Relaxed structures: P21/m V2O5(001) on P-3m1 CaO2H2(0001)

1 cell of V2O5(001) on 2 of CaO2H2(0001), with [010] along [11-20]; the film is strained by +0.7% and −1.0% in the plane and +0.8% along its normal. The learned potential PET-MAD placed the film on the substrate, for up to three pairs of terminations. DFT then relaxed up to 6 Å on each side of the interface, with the rest of the substrate held and the rest of the film rigid, and the same atoms of each slab alone.

The interface (8 Ca, 16 H, 46 O and 12 V atoms), relaxed in r2SCAN+rVV10:
82
Lattice="3.5726 0 0 0 6.1879 0 0 0 56" pbc="T T F"
H 1.794 1.021 7.601
H 0.008 4.114 7.601
O 1.79 1.023 8.559
O 0.004 4.117 8.559
Ca 1.792 3.085 9.692
Ca 0.005 6.179 9.692
O 0.005 2.055 10.842
O 1.792 5.149 10.842
H 0 2.052 11.803
H 1.786 5.146 11.803
H 1.784 1.031 12.383
H 3.571 4.125 12.383
O 1.786 1.031 13.345
O 0 4.125 13.345
Ca 0 0 14.494
Ca 1.786 3.094 14.494
O 0 2.063 15.643
O 1.786 5.157 15.643
H 0 2.063 16.61
H 1.786 5.157 16.61
H 1.786 1.031 17.107
H 0 4.125 17.107
O 1.786 1.031 18.074
O 0 4.125 18.074
Ca 0 0 19.223
Ca 1.786 3.094 19.223
O 0 2.063 20.372
O 1.786 5.157 20.372
H 3.572 2.064 21.336
H 1.786 5.152 21.336
H 1.782 1.002 21.903
H 3.569 4.137 21.882
O 3.567 4.12 22.845
O 1.78 1.011 22.866
Ca 1.781 3.08 24.009
Ca 3.567 6.175 24.061
O 3.567 2.071 25.133
O 1.78 5.115 25.102
H 3.565 2.097 26.094
H 1.778 5.161 26.061
O 3.565 6.056 27.32
O 3.563 2.137 28.676
V 3.564 0.292 28.832
O 1.777 0.28 29.41
O 3.563 4.612 29.593
V 3.563 3.078 30.137
O 1.777 2.775 30.574
O 3.563 0.967 31.017
V 1.777 0.662 31.485
O 1.777 5.314 32.028
O 3.563 3.464 32.207
V 1.777 3.469 32.803
O 1.777 1.617 32.907
O 1.776 3.817 34.324
O 3.563 6.18 34.293
O 3.561 2.129 35.737
V 3.562 0.308 35.836
O 1.775 0.263 36.446
O 3.562 4.589 36.535
V 3.561 3.111 37.174
O 1.776 2.836 37.618
O 3.562 0.943 38.046
V 1.777 0.662 38.494
O 1.776 5.374 39.135
O 3.563 3.511 39.223
V 1.777 3.464 39.833
O 1.776 1.642 39.932
O 3.563 6.144 41.345
O 1.776 3.78 41.376
O 3.561 2.092 42.79
V 3.561 0.268 42.877
O 1.771 0.238 43.471
O 3.555 4.586 43.659
V 3.555 3.063 44.216
O 1.772 2.755 44.648
O 3.556 0.915 45.119
V 1.766 0.618 45.563
O 1.766 5.279 46.111
O 3.562 3.432 46.281
V 1.79 3.411 46.885
O 1.77 1.567 47.003
O 1.799 3.816 48.387

The strained slab of P21/m V2O5(001) alone (30 O and 12 V atoms), relaxed in r2SCAN+rVV10:
42
Lattice="3.5726 0 0 0 6.1879 0 0 0 34.56" pbc="T T F"
O 3.572 6.037 6.746
O 3.57 2.117 8.122
V 3.572 0.261 8.247
O 1.784 0.255 8.84
O 3.57 4.592 9.027
V 3.569 3.054 9.565
O 1.783 2.755 10.02
O 3.57 0.944 10.46
V 1.784 0.634 10.915
O 1.783 5.288 11.461
O 3.568 3.442 11.649
V 1.781 3.433 12.239
O 1.782 1.586 12.347
O 3.565 6.143 13.731
O 1.778 3.78 13.763
O 3.563 2.092 15.176
V 3.564 0.271 15.275
O 1.778 0.225 15.884
O 3.564 4.552 15.974
V 3.563 3.074 16.613
O 1.778 2.799 17.057
O 3.564 0.905 17.485
V 1.779 0.625 17.932
O 1.778 5.337 18.573
O 3.565 3.474 18.662
V 1.779 3.426 19.272
O 1.779 1.605 19.37
O 1.778 3.743 20.815
O 3.565 6.106 20.784
O 3.563 2.055 22.228
V 3.563 0.231 22.316
O 1.773 0.201 22.91
O 3.557 4.549 23.097
V 3.557 3.026 23.655
O 1.774 2.718 24.087
O 3.558 0.877 24.558
V 1.768 0.581 25.001
O 1.768 5.242 25.549
O 3.564 3.394 25.72
V 1.792 3.374 26.324
O 1.772 1.53 26.441
O 1.802 3.779 27.825
